Relaxed structures: Be3Y on amorphous SiO2

The learned potential PET-MAD made the oxide and the electrode by melting and quenching. DFT then relaxed the atoms toward forces of 0.1 eV/Å.

A periodic stack of oxide and electrode (Be63O68Si34Y21), relaxed in r2SCAN:
186
Lattice="10.5 0 0 0 10.5 0 0 0 24.7412" pbc="T T T"
Si 6.669 4.721 0.437
O 9.039 2.43 0.524
Si 3.872 5.754 0.537
O 3.012 4.37 0.748
O 5.519 9.45 0.693
O 8.057 9.662 0.869
O 5.372 5.448 0.991
Si 0.373 6.957 1.036
Si 4.203 10.395 0.959
O 0.712 5.373 1.133
O 9.244 7.038 1.075
O 2.963 9.426 1.299
O 0.965 2.671 1.373
Si 1.648 4.149 1.608
O 7.813 4.754 1.581
O 3.334 6.829 1.585
Si 9.978 2.122 1.801
Si 8.431 6.13 2.147
O 9.835 0.539 2.242
O 4.295 0.994 2.158
O 1.097 7.836 2.204
Si 2.708 8.151 2.26
Si 8.366 10.263 2.348
O 7.38 1.006 2.671
O 7.208 6.925 2.83
O 9.471 3.067 3.014
O 1.857 4.196 3.225
O 9.584 5.87 3.24
O 5.724 2.874 3.478
Si 4.523 1.702 3.604
O 8.113 9.199 3.593
O 3.409 8.476 3.665
Si 6.822 1.736 3.998
Si 7.302 7.848 4.156
O 3.126 2.175 4.28
O 5.562 0.807 4.566
Si 9.436 3.06 4.622
Si 1.963 3.293 4.562
Si 9.652 6.016 4.832
O 5.814 7.939 4.776
O 8.111 2.113 4.966
O 0.485 2.601 5.018
Si 4.133 8.016 5.085
O 8.368 7.039 5.223
O 9.168 4.505 5.333
O 0.644 6.328 5.292
O 3.415 6.552 5.362
O 2.266 4.231 5.848
Si 2.086 5.97 6.212
O 3.868 9.041 6.255
Y 8.819 0.276 7.806
Y 7.851 6.047 7.754
Y 0.962 3.256 7.908
Y 3.577 9.841 8.237
Y 4.721 3.37 8.435
Be 7.563 2.538 9.023
Be 9.509 8.261 9.003
Be 6.146 0.889 9.137
Y 1.421 6.509 9.063
Be 0.762 0.713 9.234
Be 9.036 4.014 9.197
Be 2.712 1.762 9.369
Be 5.679 6.066 9.529
Be 0.861 9.163 9.587
Be 9.676 2.029 9.736
Y 6.758 8.73 9.761
Be 6.827 4.33 10.114
Be 2.416 3.864 10.229
Be 4.223 7.467 10.158
Be 3.769 5.441 10.274
Be 9.521 9.998 10.304
Be 7.957 0.921 10.512
Be 4.425 1.097 10.53
Be 1.227 2.21 10.652
Be 6.27 2.304 10.725
Be 2.605 8.591 10.699
Be 2.216 0.217 10.815
Be 10.426 3.777 10.845
Y 8.88 6.206 10.876
Be 8.302 3.079 11.067
Be 4.821 3.805 11.209
Be 6.142 0.292 11.417
Be 4.351 9.473 11.471
Be 1.141 5.345 11.567
Be 2.759 6.705 11.623
Be 3.052 2.371 11.754
Be 3.134 4.643 12.173
Be 8.163 9.86 12.159
Be 6.668 3.702 12.344
Y 0.389 8.312 12.302
Y 10.164 1.217 12.502
Be 7.399 1.63 12.498
Be 1.319 3.448 12.499
Y 5.6 6.379 12.481
Be 5.167 1.888 12.583
Be 3.344 8.217 13.047
Be 4.853 3.843 13.373
Y 9.092 4.517 13.593
Be 8.201 7.677 13.643
Y 2.582 0.458 13.886
Be 2.852 3.299 13.93
Y 5.918 9.592 13.991
Be 9.2 9.611 14.086
Y 1.815 5.886 14.152
Be 6.627 2.567 14.268
Be 8.11 0.912 14.538
Be 4.536 2.3 14.74
Be 0.705 2.849 14.707
Be 6.525 4.651 15.039
Be 9.83 7.247 15.148
Be 0.536 9.092 15.123
Be 4.248 4.65 15.231
Be 4.432 7.03 15.202
Be 6.74 6.984 15.159
Be 2.643 8.393 15.237
Be 10.29 0.668 15.357
Be 6.195 1.145 15.83
Be 8.342 5.83 16.066
Be 5.584 3.075 16.323
Be 4.166 9.651 16.281
Be 4.181 1.19 16.429
Be 0.051 5.264 16.379
Y 8.645 2.82 16.632
Be 2.965 5.999 16.564
Be 1.114 7.487 16.629
Be 5.607 8.117 16.637
Y 8.354 9.272 16.703
Y 2.446 3.294 16.795
Be 3.5 7.877 17.219
Y 1.714 10.328 17.287
Y 5.582 5.569 17.585
Be 9.703 6.831 17.611
Be 1.395 5.92 18.099
O 7.601 0.269 18.42
Y 5.477 10.069 18.607
Si 7.785 7.699 18.984
O 9.629 1.549 19.219
O 1.939 1.547 19.431
O 6.802 6.317 19.399
Si 8.134 1.022 19.716
O 4.662 1.979 19.783
O 1.492 5.569 19.896
O 7.265 2.386 19.967
Si 0.426 1.709 20.139
O 5.597 4.411 20.431
Si 3.216 1.83 20.498
Si 5.849 2.816 20.582
O 7.95 8.132 20.659
O 5.802 9.703 20.737
O 0.317 3.201 20.78
Si 6.5 5.723 20.872
Si 1.529 4.237 20.97
O 8.171 0.19 21.106
O 2.859 3.318 21.056
O 0.459 0.488 21.167
Si 1.73 6.582 21.238
O 3.256 7.024 21.243
Si 7.201 9.363 21.428
O 7.861 5.154 21.537
O 3.351 0.688 21.608
O 0.784 7.798 21.646
O 5.687 6.721 21.869
O 5.65 2.417 22.145
O 1.485 5.268 22.222
Si 4.281 7.27 22.478
Si 0.374 0.212 22.753
O 8.092 2.445 22.837
O 9.225 6.901 22.909
O 4.096 8.849 22.852
Si 8.546 5.469 22.973
Si 10.409 7.95 23.027
Si 3.338 10.283 22.965
O 7.09 9.085 23.081
O 9.869 9.486 23.086
O 1.767 10.1 23.262
O 0.073 1.681 23.37
Si 6.606 2.24 23.434
O 9.627 4.326 23.441
Si 9.399 2.739 23.721
O 3.877 6.361 23.766
O 7.3 5.588 23.98
O 6.583 0.836 24.148
O 3.895 0.598 24.254
O 0.801 7.561 24.327
Si 6.842 9.804 24.523
O 6.245 3.288 24.601

A periodic stack of oxide and electrode (Be63O68Si34Y21), relaxed in r2SCAN:
186
Lattice="10.5 0 0 0 10.5 0 0 0 26.7042" pbc="T T T"
O 1.501 7.137 0.016
Si 6.779 8.8 0.068
O 6.145 7.318 0.236
O 4.711 5.015 0.307
Si 2.719 8.085 0.487
Si 4.521 3.468 0.753
O 8.601 3.729 0.91
Si 10.011 4.541 0.964
O 5.999 2.909 1.078
O 0.818 3.596 1.136
Si 5.152 6.372 1.086
O 3.796 7.227 1.343
O 2.197 9.31 1.391
O 7.013 9.517 1.498
Si 7.456 2.961 1.772
O 1.699 1.323 2.005
O 7.959 1.449 1.97
O 3.42 3.393 1.954
Si 1.871 2.92 2.16
O 9.916 5.554 2.23
O 5.968 5.928 2.415
Si 7.578 0.03 2.633
Si 2.032 10.356 2.598
O 7.232 3.71 3.199
O 8.877 9.904 3.298
O 3.401 10.492 3.479
O 1.473 3.417 3.642
Si 6.723 5.181 3.643
O 0.924 9.848 3.643
Si 9.65 6.129 3.719
O 6.506 0.31 3.821
O 10.034 7.67 3.788
O 8.067 5.976 4.109
Si 10.038 9.234 4.189
O 4.226 7.33 4.327
O 5.587 5.057 4.816
O 0.164 5.394 4.774
Si 1.435 4.397 4.901
Si 3.29 0.262 5.075
O 2.88 5.128 5.098
Si 4.272 5.924 5.185
O 2.076 1.26 5.336
Si 6.155 0.199 5.39
O 4.696 0.953 5.605
Si 4.454 8.24 5.682
O 5.881 9.049 5.662
O 3.273 9.321 5.845
O 9.769 9.44 5.764
O 1.123 3.569 6.268
O 7.143 0.626 6.546
Si 1.383 1.963 6.644
O 4.503 6.838 6.609
O 10.411 1.335 6.885
Y 7.934 8.82 7.154
Si 10.421 10.124 7.435
O 2.469 1.871 7.796
Y 4.71 1.75 8.095
Y 0.071 5.094 8.161
Y 8.318 1.674 8.429
Be 1.149 9.095 8.79
Be 7.85 4.466 8.882
Y 5.49 6.502 8.978
Be 8.361 6.539 9.012
Be 9.968 7.809 9.236
Be 9.482 9.868 9.454
Be 7.629 8.377 9.647
Be 6.095 9.76 9.672
Be 3.283 4.123 9.803
Be 2.996 9.157 9.844
Be 6.344 3.365 9.895
Be 1.65 7.156 9.895
Y 1.76 1.637 9.964
Be 9.646 3.513 10.266
Be 4.306 0.275 10.403
Be 1.381 4.794 10.534
Be 6.209 1.29 10.635
Be 4.425 2.582 10.608
Be 10.221 6.278 10.747
Be 4.748 8.582 10.845
Be 9.625 1.222 10.893
Be 3.239 5.871 10.911
Be 4.981 4.631 10.971
Be 7.922 10.275 11.121
Be 8.816 7.916 11.205
Be 6.612 8.093 11.422
Be 7.964 2.534 11.485
Y 7.591 5.429 11.612
Be 3.072 7.823 11.586
Y 0.673 9.328 11.568
Be 4.995 6.611 11.877
Be 5.772 10.027 11.924
Be 1.538 6.446 12.007
Be 5.886 3.014 12.102
Be 3.49 9.87 12.152
Be 4.573 1.268 12.316
Be 6.816 1.133 12.798
Be 10.017 7.083 12.78
Y 3.116 3.8 12.9
Y 10.306 4.338 13.033
Be 3.338 6.501 13.24
Be 4.786 8.342 13.213
Be 2.419 8.46 13.548
Y 9.644 1.223 13.698
Be 7.325 3.052 13.75
Y 7.812 8.819 13.826
Be 5.246 10.493 13.976
Be 5.223 2.271 14.121
Be 1.33 6.681 14.103
Be 0.255 8.617 14.269
Y 2.525 0.602 14.643
Y 5.727 5.51 14.633
Be 9.654 6.632 14.835
Be 6.937 1.156 14.974
Be 3.604 7.499 15.046
Be 1.365 3.325 15.361
Be 2.88 5.335 15.431
Be 0.662 5.429 15.724
Be 10.463 10.125 15.725
Be 3.709 3.126 15.775
Be 4.924 1.204 15.937
Be 9.409 8.437 15.901
Be 8.49 0.162 16.125
Be 6.051 2.985 16.055
Be 0.33 1.629 16.241
Y 8.768 3.84 16.245
Be 7.928 7.004 16.255
Y 5.497 9.104 16.51
Y 1.551 8.068 16.894
Be 9.769 6.386 16.998
Be 4.045 6.656 16.977
Be 6.893 1.137 17.125
Be 4.489 4.579 17.181
Be 6.218 6.477 17.243
Be 6.516 4.38 17.749
Y 1.716 4.392 17.921
Be 8.011 6.01 18.321
Y 8.593 8.919 18.32
Y 4.815 2.24 18.506
O 0.376 8.752 18.711
Y 5.035 5.98 19.467
O 10.304 4.475 20.113
Si 9.359 5.963 20.14
O 0.413 1.782 20.288
Si 0.357 8.529 20.279
O 0.2 6.963 20.675
O 9.349 9.121 20.748
Si 10.152 3.102 20.945
O 1.399 9.658 20.93
O 8.6 2.724 21.087
Si 0.991 0.676 21.375
O 5.982 2.525 21.523
O 7.652 0.28 21.626
O 8.479 5.838 21.637
Si 7.48 1.859 21.816
O 2.218 1.522 22.058
O 5.939 6.884 22.07
Si 8.972 9.96 22.085
O 3.203 6.908 22.214
O 10.237 0.428 22.417
O 0.324 3.274 22.446
O 2.725 4.282 22.555
Si 7.27 6.023 22.656
Si 1.849 2.924 22.851
Si 4.634 7.219 23.016
Si 6.064 3.141 23.092
O 6.529 4.663 23.111
Si 2.834 5.701 23.331
O 7.369 2.208 23.433
O 8.638 9.093 23.38
O 4.788 8.69 23.649
O 4.761 2.871 23.955
O 7.729 6.765 24.03
O 4.264 6.034 24.115
O 2.189 2.545 24.395
O 1.606 5.841 24.367
Si 8.674 7.978 24.538
O 3.858 0.473 24.624
Si 3.675 2.057 24.833
O 10.192 7.504 24.787
Si 4.444 9.526 25.006
Si 0.644 6.442 25.537
O 3.358 8.678 25.833
O 8.144 8.604 25.934
O 5.771 9.723 25.901
O 10.22 5.324 26.265
O 3.891 2.487 26.355

A periodic stack of oxide and electrode (Be63O68Si34Y21), relaxed in r2SCAN:
186
Lattice="10.5 0 0 0 10.5 0 0 0 27.4149" pbc="T T T"
O 5.337 0.645 0.191
Si 9.874 6.692 0.973
O 8.396 7.385 0.995
Si 6.885 7.945 1.166
O 3.375 9.94 1.285
Si 5.943 0.436 1.674
O 0.342 7.753 1.687
O 6.714 9.502 1.733
O 10.149 5.301 1.795
O 6.649 1.834 2.212
O 6.197 6.882 2.161
O 1.224 10.044 2.387
O 2.231 5.025 2.704
O 4.706 0.756 2.835
Si 2.79 10.439 2.766
Si 0.327 8.829 2.857
O 4.411 3.457 2.997
Si 0.635 4.824 3.011
Si 5.415 2.229 3.265
O 0.439 3.257 3.348
O 9.321 9.294 3.308
O 2.294 1.351 3.521
Si 3.473 4.63 3.69
Si 5.954 6.47 3.673
O 4.457 5.909 3.85
O 3.35 9.372 3.897
Si 0.919 1.962 4.201
O 0.991 8.239 4.215
O 10.044 1.083 4.283
O 7.019 5.4 4.303
O 0.223 5.691 4.317
O 6.192 7.817 4.569
Si 9.187 10.259 4.618
O 5.979 2.33 4.752
O 7.611 10.446 4.973
O 2.852 4.229 5.118
Si 3.639 9.369 5.479
O 4.846 10.474 5.696
O 1.325 2.267 5.758
Si 0.817 8.67 5.753
Si 7.458 5.354 5.882
Si 0.005 5.879 5.898
O 9.963 9.557 5.887
O 8.91 5.978 6.147
Si 5.826 7.732 6.148
Si 6.435 10.44 6.106
O 4.22 7.999 6.176
O 2.151 9.551 6.22
Si 6.206 2.769 6.303
O 7.462 3.81 6.353
Si 2.083 3.608 6.487
O 0.664 7.254 6.529
O 0.669 4.637 6.689
O 6.37 6.31 6.697
O 6.542 9.003 6.925
O 6.738 1.307 6.972
O 4.962 3.373 7.015
Y 1.692 0.939 8.461
Y 4.178 3.828 8.951
Y 0.679 4.45 9.099
Y 7.709 1.371 9.203
Y 5.804 8.507 9.738
Y 0.734 7.935 9.86
Be 10.266 0.043 10.139
Be 10.222 2.192 10.175
Y 8.124 5.965 10.551
Be 8.563 9.126 10.634
Be 1.912 2.526 10.651
Be 6.48 3.451 10.768
Y 4.421 1.153 10.952
Be 8.66 3.208 11.184
Be 1.813 10.178 11.269
Be 3.503 8.747 11.401
Be 6.876 10.358 11.368
Be 8.926 0.903 11.566
Be 5.666 5.245 11.663
Be 0.382 3.603 11.812
Y 2.852 5.623 11.782
Be 0.163 5.818 11.811
Be 0.569 1.281 11.891
Be 10.116 9.673 12.051
Be 7.079 1.908 12.161
Be 5.292 7.25 12.203
Be 7.255 8.333 12.231
Be 9.536 7.593 12.274
Be 5.207 3.35 12.593
Be 1.703 8.28 12.59
Be 7.256 4.13 12.731
Be 5.303 9.431 12.652
Be 6.999 6.328 13.152
Be 3.084 10.104 13.179
Be 9.06 5.545 13.288
Be 7.906 10.385 13.256
Be 3.832 8.002 13.417
Y 2.467 2.612 13.617
Be 0.544 4.675 13.731
Be 0.525 6.89 13.803
Y 9.322 2.389 13.971
Be 5.784 7.976 14.252
Y 4.559 5.41 14.524
Y 0.482 10.009 14.62
Y 5.663 1.414 14.787
Y 8.471 8.007 14.8
Be 2.42 7.779 14.861
Be 4.054 9.507 14.944
Be 1.726 5.676 15.076
Be 10.08 5.68 15.317
Be 2.775 0.519 15.543
Y 7.542 4.642 15.557
Be 0.357 3.818 15.808
Be 1.221 1.91 15.909
Be 4.327 7.741 15.952
Be 5.985 9.273 16.015
Be 8.34 0.197 16.105
Be 0.705 7.429 16.098
Be 2.488 4.092 16.162
Be 6.308 7.275 16.256
Be 4.67 3.715 16.653
Be 9.744 1.932 16.832
Be 3.198 2.197 16.821
Be 2.801 6.544 16.787
Be 2.594 8.903 16.761
Be 4.318 0.016 16.907
Be 9.91 8.943 16.995
Be 7.472 2.179 17.13
Be 0.934 5.423 17.218
Be 9.423 6.618 17.188
Be 5.177 5.824 17.262
Be 7.673 8.885 17.34
Be 6.441 0.254 17.441
Be 1.218 3.115 17.623
Be 5.275 2.005 17.697
Be 7.29 6.192 17.777
Be 6.272 4.04 17.919
Y 1.323 0.41 18.418
Be 8.428 0.824 18.352
Y 9.252 4.111 18.503
Y 4.827 8.157 18.725
Y 3.271 4.512 18.835
Si 9.283 9.424 18.933
Y 1.111 7.642 19.113
Be 7.073 9.909 19.265
O 3.059 7.322 20.332
O 9.361 8.344 20.317
O 6.707 8.82 20.301
O 1.428 9.641 20.377
O 7.704 6.369 20.952
Si 7.934 8.018 21.017
O 3.612 4.91 21.211
Si 3.653 6.55 21.574
O 6.108 4.261 21.726
O 5.259 6.798 21.688
O 1.635 1.242 21.837
Si 6.548 5.821 21.938
Si 1.33 10.123 21.879
O 3.926 2.544 22.09
Si 4.576 4.001 22.208
O 7.946 8.35 22.62
Si 2.483 2.214 22.787
O 10.483 9.811 22.827
O 3.026 6.64 23.082
O 2.281 9.415 23.07
O 1.624 3.568 23.16
O 6.994 6.068 23.476
O 4.495 4.609 23.713
Si 7.503 7.545 23.946
Si 0.962 9.326 24.073
O 2.861 1.518 24.191
Si 3.601 5.81 24.375
O 10.493 5.201 24.612
Si 1.229 4.128 24.657
O 0.717 7.865 24.738
O 6.325 8.375 24.698
O 8.73 7.255 24.949
O 2.45 5.049 25.218
O 0.983 10.49 25.232
Si 10.207 6.689 25.266
O 4.396 6.761 25.4
Si 1.879 1.336 25.463
O 1.05 2.762 25.57
Si 5.228 8.076 25.855
O 4.171 9.284 26.167
O 2.838 1.068 26.733
O 10.326 6.482 26.861
O 6.075 7.821 27.203
Si 3.889 10.46 27.26
